Relaxed surfaces of AlGa11O18 (P3)

Miller indices refer to the conventional cell with roughly a = 5.0 Å, c = 13.4 Å. A slab's termination, or an adsorbate's site, needn't be the most stable one. Unless it was free, the lattice is the bulk crystal's, which may come from another functional.

A (0001) slab (AlGa11O18), relaxed in r2SCAN+rVV10 with the first 10 atoms held:
30
Lattice="4.9569 0 0 -2.4784 4.2928 0 0 0 26.6981" pbc="T T F"
Ga 0 2.862 11.434
O 1.727 0.126 12.271
O 3.985 1.433 12.271
O 1.724 2.734 12.271
Ga 0 0 13.091
Ga 2.478 1.431 13.673
O 3.453 0.006 14.513
O 0.757 1.299 14.513
O 3.225 2.988 14.513
Ga 0 2.862 15.309
Ga 2.478 1.431 7.659
O -0.715 1.369 7.768
O 1.65 2.989 7.768
O -0.935 4.227 7.768
Ga 0 2.862 8.665
Ga 0 0 9.013
O 0.763 1.53 10.014
O -1.535 2.867 10.014
O 0.772 4.188 10.014
Ga 2.478 1.431 10.881
Ga 0 0 15.915
O -0.753 1.557 16.768
O 1.507 2.863 16.768
O -0.754 4.166 16.768
Ga 2.478 1.431 17.774
Al 0 2.862 18.03
O 0.884 1.535 18.934
O -1.591 2.76 18.934
O 0.707 4.291 18.934
Ga 0 0 19.061

A (0001) slab (AlGa11O18), relaxed in r2SCAN+rVV10 with the first 12 atoms held:
30
Lattice="4.9569 0 0 -2.4784 4.2928 0 0 0 26.713" pbc="T T F"
Ga 0 0 10.863
Ga 2.478 1.431 11.445
O 3.453 0.006 12.284
O 0.757 1.299 12.284
O 3.225 2.988 12.284
Ga 0 2.862 13.08
Ga 0 0 13.703
O -0.733 1.574 14.531
O 1.482 2.871 14.531
O -0.749 4.14 14.531
Ga 2.478 1.431 15.332
Al 0 2.862 15.849
Ga 0 0 7.651
O 0.829 1.557 7.765
O -1.545 2.796 7.765
O 0.715 4.232 7.765
Ga 2.478 1.431 8.668
Ga 0 2.862 9.008
O 1.718 0.098 10.012
O 4.013 1.439 10.012
O 1.704 2.756 10.012
O 3.217 0.052 16.717
O 0.915 1.481 16.717
O 3.304 2.76 16.717
Ga 0 0 17.706
Ga 2.478 1.431 18.068
O 1.539 0.068 18.953
O 4.129 1.298 18.953
Ga 0 2.862 19.029
O 1.768 2.926 18.953
